Relaxed point defects in GaOSc3 (Pm-3m)

Each is one defect in a periodic cell, named by the atoms that it adds and removes. Nearby atoms may have rearranged, and its site needn't be the most stable one. Unless it was free, the lattice is the bulk crystal's, which may come from another functional.

One Ga vacancy (Ga9O10Sc30), relaxed in r2SCAN:
49
Lattice="8.6733 -4.3366 0 4.3366 8.6733 0 0 4.3366 8.6733" pbc="T T T"
Sc 6.469 -2.128 0.001
Ga 4.315 0 0
Ga 8.674 -0.022 0.004
Sc 10.804 2.125 0
Sc 2.206 2.212 0
Sc 6.505 2.168 0
Ga 8.695 4.337 0
Sc 6.541 6.465 -0.001
O 6.517 -2.178 2.155
Sc 8.673 -2.134 2.202
Sc 2.201 0.002 2.193
Sc 6.486 0.002 2.181
Sc 8.671 2.146 2.179
O 2.158 2.159 2.156
Sc 4.34 2.189 2.166
O 6.506 2.167 2.165
O 10.851 2.178 2.155
Sc 2.167 4.337 2.193
Sc 6.524 4.335 2.172
Sc 10.813 4.335 2.187
Sc 4.339 6.476 2.194
O 6.494 6.516 2.155
Sc 8.673 6.501 2.183
Ga 4.337 0 4.337
Sc 2.184 2.167 4.337
Sc 6.498 2.176 4.337
Ga 4.331 4.343 4.337
Ga 8.679 4.331 4.336
Sc 2.168 6.505 4.337
Sc 6.512 6.497 4.337
Sc 10.826 6.506 4.336
Ga 4.337 8.679 4.314
Ga 8.673 -0.006 4.359
Sc 4.337 2.172 6.49
O 6.516 2.157 6.518
Sc 8.671 2.197 6.479
Sc 2.197 4.338 6.487
Sc 6.486 4.339 6.501
Sc 10.843 4.336 6.48
O 2.159 6.495 6.518
Sc 4.339 6.527 6.494
O 6.504 6.506 6.509
Sc 8.67 6.484 6.507
O 10.852 6.514 6.517
Sc 6.524 8.671 6.493
Sc 10.809 8.672 6.48
Sc 4.337 10.807 6.471
O 6.493 10.852 6.518
Ga 4.336 8.695 8.669
